Relaxed point defects in NiRh (I41/amd)

Each is one defect in a periodic cell, named by the atoms that it adds and removes. Nearby atoms may have rearranged, and its site needn't be the most stable one. Unless it was free, the lattice is the bulk crystal's, which may come from another functional.

One interstitial H atom (HNi20Rh20, net moment 32.9 μB), relaxed in r2SCAN with the lattice free:
41
Lattice="-7.3202 3.6581 -0.0017 -3.6636 -7.3233 -0.0019 -3.6601 -3.6615 7.4437" pbc="T T T"
Ni -3.662 -7.286 0.002
Rh -5.492 -5.498 -0.002
Ni -7.316 -3.659 -0.001
Ni -3.659 -3.673 0
Rh -1.856 -1.837 0.008
Ni -7.312 -0.047 -0.001
Ni -3.656 -0.005 0
Rh -5.455 1.827 0.007
H -7.315 1.825 0.07
Rh -5.5 -7.316 1.869
Ni -7.319 -5.492 1.863
Ni -3.66 -5.495 1.859
Rh -9.138 -3.655 1.867
Rh -5.487 -3.665 1.857
Ni -7.313 -1.836 1.859
Ni -3.654 -1.838 1.862
Rh -9.154 -0.019 1.868
Rh -5.474 -0.016 1.871
Ni -7.315 1.823 1.902
Rh -7.319 -7.328 3.723
Ni -9.149 -5.497 3.717
Ni -5.49 -5.494 3.72
Rh -10.978 -3.67 3.714
Rh -7.314 -3.665 3.72
Rh -3.659 -3.66 3.718
Ni -9.144 -1.836 3.721
Ni -5.483 -1.837 3.723
Rh -7.313 -0.01 3.719
Ni -9.146 1.822 3.72
Rh -10.977 -1.837 5.547
Rh -7.319 -9.156 5.581
Ni -9.148 -7.328 5.578
Ni -5.492 -7.33 5.573
Rh -10.976 -5.501 5.578
Rh -7.319 -5.498 5.578
Ni -9.141 -3.67 5.572
Ni -5.492 -3.662 5.575
Rh -7.313 -1.834 5.579
Ni -9.14 -0.003 5.573
Rh -12.808 -5.499 7.438
Rh -9.143 -5.496 7.441
